Relaxed structures: P-3m1 BaMg2Sb2(0001) on P-3m1 La2O2S(0001)

3 cells of BaMg2Sb2(0001) on 4 of La2O2S(0001), with [01-10] along [11-20]; the film is strained by −2.3% and −2.3% in the plane and +1.5% along its normal. The learned potential PET-MAD placed the film on the substrate, for up to three pairs of terminations. DFT then relaxed up to 6 Å on each side of the interface, with the rest of the substrate held and the rest of the film rigid, and the same atoms of each slab alone.

The interface (9 Ba, 24 La, 18 Mg, 24 O, 12 S and 18 Sb atoms), relaxed in r2SCAN+rVV10:
105
Lattice="8.0848 0 0 -4.0424 7.0017 0 0 0 57.6" pbc="T T F"
O -0.005 2.33 7
O 4.037 2.33 7
O -2.026 5.831 7
O 2.016 5.831 7
La 2.015 1.164 7.568
La 6.057 1.164 7.568
La -0.006 4.665 7.568
La 4.036 4.665 7.568
S 4.037 0.001 9.536
S 8.08 0.001 9.536
S 2.016 3.501 9.536
S 6.059 3.501 9.536
La -0.007 2.331 11.493
La 4.035 2.331 11.493
La -2.028 5.832 11.493
La 2.014 5.832 11.493
O 2.021 1.167 12.125
O 6.064 1.167 12.125
O 0 4.668 12.125
O 4.042 4.668 12.125
O 0 2.334 13.905
O 4.042 2.334 13.905
O -2.021 5.835 13.905
O 2.021 5.835 13.905
La 2.021 1.167 14.54
La 6.064 1.167 14.54
La 0 4.668 14.54
La 4.042 4.668 14.54
S 0 0 16.481
S 4.042 0 16.481
S -2.021 3.501 16.481
S 2.021 3.501 16.481
La 0 2.334 18.422
La 4.042 2.334 18.422
La -2.021 5.835 18.422
La 2.021 5.835 18.422
O 2.021 1.167 19.056
O 6.064 1.167 19.056
O 0 4.668 19.056
O 4.042 4.668 19.056
O 0 2.334 20.837
O 4.042 2.334 20.837
O -2.021 5.835 20.837
O 2.021 5.835 20.837
La 2.02 1.171 21.471
La 6.059 1.166 21.472
La -0.002 4.668 21.475
La 4.043 4.667 21.472
S 4.021 0.044 23.387
S 2.066 3.497 23.385
S 6.036 3.463 23.386
S 8.083 0.001 23.503
La 4.04 2.334 25.417
La 0.197 2.405 25.38
La -2.061 5.629 25.378
La 1.86 5.974 25.379
O -0.002 4.668 25.697
O 2.38 0.767 26.1
O 6.228 1.678 26.101
O 3.504 4.551 26.101
Mg 2.641 0.297 28.073
Mg 6.499 2.142 28.073
Mg 2.967 4.557 28.073
Sb -2.504 4.723 28.847
Sb 1.197 2.477 28.854
Sb 1.287 6.802 28.85
Ba 8.076 0 31.085
Ba 4.035 2.334 31.096
Ba -0.009 4.668 31.228
Sb 2.686 0.002 33.359
Sb 6.728 2.336 33.359
Sb 2.686 4.669 33.359
Mg 5.38 0.001 34.261
Mg 1.337 2.335 34.261
Mg 5.38 4.669 34.261
Mg 2.683 0 36.269
Mg 6.726 2.334 36.269
Mg 2.683 4.668 36.269
Sb 5.379 0.002 37.172
Sb 1.337 2.336 37.172
Sb 5.379 4.67 37.172
Ba 8.075 0.002 39.401
Ba 4.033 2.336 39.401
Ba -0.01 4.669 39.401
Sb 2.686 0.002 41.63
Sb 6.728 2.336 41.63
Sb 2.686 4.669 41.63
Mg 5.38 0.001 42.533
Mg 1.337 2.335 42.533
Mg 5.38 4.669 42.533
Mg 2.683 0 44.541
Mg 6.726 2.334 44.541
Mg 2.683 4.668 44.541
Sb 5.379 0.002 45.444
Sb 1.337 2.336 45.444
Sb 5.379 4.67 45.444
Ba 8.075 0.004 47.667
Ba 4.032 2.338 47.667
Ba -0.01 4.672 47.667
Sb 2.681 0 49.999
Sb 6.724 2.334 49.999
Sb 2.681 4.668 49.999
Mg 5.374 0.001 50.601
Mg 1.331 2.335 50.601
Mg 5.374 4.669 50.601

The strained slab of P-3m1 BaMg2Sb2(0001) alone (9 Ba, 18 Mg and 18 Sb atoms), relaxed in r2SCAN+rVV10:
45
Lattice="8.0848 0 0 -4.0424 7.0017 0 0 0 35.84" pbc="T T F"
Mg 2.679 0 6.719
Mg 6.722 2.334 6.718
Mg 2.679 4.668 6.718
Sb 1.333 2.334 7.328
Sb 5.376 4.666 7.327
Sb 1.333 7 7.33
Ba 8.071 0.001 9.659
Ba 4.027 2.335 9.656
Ba -0.015 4.669 9.653
Sb 2.681 0.003 11.88
Sb 6.723 2.337 11.88
Sb 2.681 4.671 11.88
Mg 5.375 0.003 12.783
Mg 1.332 2.337 12.783
Mg 5.375 4.67 12.783
Mg 2.678 0.002 14.79
Mg 6.72 2.336 14.79
Mg 2.678 4.67 14.79
Sb 5.374 0.004 15.693
Sb 1.331 2.337 15.693
Sb 5.374 4.671 15.693
Ba 8.07 0.003 17.923
Ba 4.028 2.337 17.923
Ba -0.015 4.671 17.923
Sb 2.681 0.003 20.152
Sb 6.723 2.337 20.152
Sb 2.681 4.671 20.152
Mg 5.375 0.003 21.054
Mg 1.332 2.337 21.054
Mg 5.375 4.67 21.054
Mg 2.678 0.002 23.062
Mg 6.72 2.336 23.062
Mg 2.678 4.67 23.062
Sb 5.374 0.004 23.965
Sb 1.331 2.337 23.965
Sb 5.374 4.671 23.965
Ba 8.07 0.006 26.189
Ba 4.027 2.34 26.189
Ba -0.015 4.674 26.189
Sb 2.676 0.002 28.52
Sb 6.718 2.336 28.52
Sb 2.676 4.67 28.52
Mg 5.369 0.003 29.122
Mg 1.326 2.337 29.122
Mg 5.369 4.671 29.122
